Relaxed structures from a DFT study of the aqueous cleavage of the Ge-Si bond of GeF3-SiH3 (a cluster model of SiGe) by OH⁻; 3 further explicit waters

They can include metastable forms and fragments. Learned potentials proposed many of the starting structures.

The reactants' complex (3 F, 1 Ge, 10 H, 4 O and 1 Si atoms, charge -1, singlet), relaxed in B3LYP-D4 in a continuum of water:
19
pbc="F F F"
F 0.562 -1.079 1.38
Ge 1.536 0.199 0.644
F 0.428 1.569 0.79
F 1.339 -0.193 -1.069
Si 3.785 0.516 1.454
O -0.985 0.773 -2.653
O -2.733 -0.385 -1.09
O -2.504 1.103 1.049
O -1.419 -2.519 -0.342
H 4.445 -0.781 1.209
H 3.611 0.848 2.881
H 4.307 1.625 0.632
H -1.694 0.328 -2.078
H -0.149 0.514 -2.235
H -3.623 -0.512 -1.446
H -2.634 0.533 0.219
H -1.559 1.323 1.04
H -1.961 -1.716 -0.643
H -0.753 -2.146 0.257

The products' complex (3 F, 1 Ge, 10 H, 4 O and 1 Si atoms, charge -1, singlet), relaxed in B3LYP-D4 in a continuum of water:
19
pbc="F F F"
F 2.824 -2.266 -0.833
Ge 1.157 -1.713 -0.501
F 1.915 -0.433 0.65
F 0.53 -3.052 -1.577
Si -2.633 0.093 -0.045
O 0.65 2.208 -1.026
O 0.489 -0.487 -1.597
O 0.297 -2.45 0.887
O 0.862 1.81 1.705
H -2.425 1.09 -1.121
H -2.596 -1.276 -0.61
H -3.962 0.325 0.579
H 0.705 2.222 -0.041
H 0.632 0.449 -1.315
H 1.477 2.613 -1.328
H 1.219 0.932 1.442
H -1.583 0.243 0.989
H -0.024 1.622 2.052
H 0.464 -1.931 1.69

An intermediate (3 F, 1 Ge, 10 H, 4 O and 1 Si atoms, charge -1, singlet), relaxed in B3LYP-D4 in a continuum of water:
19
pbc="F F F"
F 1.151 -1.128 0.585
Ge 0.432 -0.519 -0.964
F 1.282 1.173 -0.556
F -0.461 -2.15 -1.118
Si 1.678 -0.622 -3
O -2.622 -0.603 1.483
O -1.173 0.276 -0.681
O -0.235 -0.249 2.879
O 0.488 2.292 1.828
H 1.363 -1.863 -3.746
H 3.117 -0.578 -2.648
H 1.311 0.571 -3.8
H -1.14 -0.366 2.506
H -3.319 0.048 1.653
H -2.171 -0.287 0.662
H 0.2 1.472 2.285
H -1.044 1.227 -0.53
H 0.807 1.964 0.962
H 0.337 -0.658 2.202
